Relaxed surfaces of AgSrAl4Si2 (R-3m)

Miller indices refer to the conventional cell with roughly a = 4.2 Å, c = 32.2 Å. A slab's termination, or an adsorbate's site, needn't be the most stable one. Unless it was free, the lattice is the bulk crystal's, which may come from another functional.

A (10-14) slab (4 Ag, 16 Al, 8 Si and 4 Sr atoms), relaxed in r2SCAN:
32
Lattice="4.1939 0 0 0 12.0611 0 0 0 27.5102" pbc="T T F"
Al 0 2.352 8.015
Al 2.097 10.621 8.217
Si 2.097 3.602 8.442
Sr 0 5.968 8.673
Ag 0 11.974 8.716
Si 2.097 8.344 8.975
Al 2.097 1.236 9.533
Al 0 9.517 9.883
Al 2.097 3.867 10.988
Al 0 0.104 11.347
Si 0 5.103 11.74
Ag 2.097 1.44 12.119
Sr 2.097 7.492 12.055
Si 0 9.887 12.418
Al 0 2.793 12.796
Al 2.097 11.07 13.232
Al 0 5.366 14.278
Al 2.097 1.582 14.714
Si 2.097 6.549 15.092
Ag 0 2.935 15.391
Sr 0 8.944 15.455
Si 2.097 11.333 15.77
Al 2.097 4.271 16.163
Al 0 0.508 16.522
Al 2.097 6.919 17.627
Al 0 3.139 17.978
Si 0 8.092 18.535
Ag 2.097 4.462 18.794
Sr 2.097 10.468 18.837
Si 0 0.773 19.068
Al 0 5.815 19.293
Al 2.097 2.023 19.495

A (0001) slab (2 Ag, 8 Al, 4 Si and 2 Sr atoms), relaxed in r2SCAN:
16
Lattice="4.1939 0 0 0 7.264 0 0 0 26.4462" pbc="T T F"
Sr 0 7.259 7.996
Si 0 2.444 9.717
Si 2.097 6.022 9.761
Al 0 4.813 10.543
Al 2.097 1.232 10.557
Al 0 2.413 12.235
Al 2.097 6.065 12.298
Ag 2.097 1.211 13.223
Ag 0 4.843 13.223
Al 2.097 3.62 14.148
Al 0 0.008 14.212
Al 2.097 1.189 15.889
Al 0 4.872 15.903
Si 2.097 3.663 16.686
Si 0 7.241 16.729
Sr 0 2.427 18.45

A (10-17) slab (4 Ag, 16 Al, 8 Si and 4 Sr atoms), relaxed in r2SCAN with the first 13 atoms held:
32
Lattice="4.1939 0 0 -2.0969 13.9226 0 0 0 26.1895" pbc="T T F"
Ag 0 11.712 10.985
Al 2.097 13.174 11.389
Si 2.097 8.236 12.126
Al 0 2.105 12.252
Sr 0 5.856 12.426
Al 0 9.606 12.601
Si 2.097 3.476 12.726
Al 0 12.46 13.463
Ag 0 0 13.867
Al 2.097 1.463 14.271
Si 0 10.447 15.008
Al 2.097 4.316 15.133
Sr 2.097 8.067 15.308
Al 0 8.115 8.039
Ag 2.097 9.603 8.098
Al 0 11.135 8.441
Si 0 5.978 9.144
Al 0 13.774 9.404
Sr 2.097 3.549 9.503
Si 0 1.195 9.767
Al 2.097 7.291 9.78
Al 2.097 10.246 10.582
Al 2.097 11.804 15.499
Si 0 5.666 15.564
Al 0 0.753 16.346
Ag 2.097 2.254 16.833
Al 0 3.727 17.097
Al 0 6.733 17.854
Si 2.097 12.585 17.94
Al 0 13.9 18.011
Sr 0 10.191 18.328
Si 2.097 7.802 18.493

A (11-20) slab (5 Ag, 20 Al, 10 Si and 5 Sr atoms), relaxed in r2SCAN:
40
Lattice="7.264 0 0 2.4213 11.0462 0 0 0 23.7878" pbc="T T F"
Si 2.54 3.362 7.583
Sr 4.843 5.523 7.641
Si 7.145 7.684 7.583
Al 2.542 0.893 7.677
Al 7.143 10.153 7.677
Ag 0 0 7.771
Al 7.604 2.504 8.176
Al 2.081 8.542 8.176
Sr 1.211 5.523 9.635
Al 6 0.944 9.817
Al 3.557 2.678 9.803
Si 6.007 3.51 9.803
Si 3.678 7.536 9.803
Al 6.128 8.368 9.803
Al 3.685 10.102 9.817
Ag 3.632 0 9.911
Ag 0 0 11.894
Al 2.369 1.049 11.894
Al 7.259 2.727 11.894
Si 2.392 3.551 11.894
Sr 4.843 5.523 11.894
Si 7.293 7.495 11.894
Al 2.427 8.319 11.894
Al 7.316 9.997 11.894
Ag 3.632 0 13.877
Al 6 0.944 13.97
Al 3.557 2.678 13.984
Si 6.007 3.51 13.985
Si 3.678 7.536 13.985
Al 6.128 8.368 13.984
Al 3.685 10.102 13.97
Sr 1.211 5.523 14.152
Al 7.604 2.504 15.612
Al 2.081 8.542 15.612
Ag 0 0 16.017
Al 2.542 0.893 16.11
Sr 4.843 5.523 16.147
Al 7.143 10.153 16.11
Si 2.54 3.362 16.205
Si 7.145 7.684 16.205
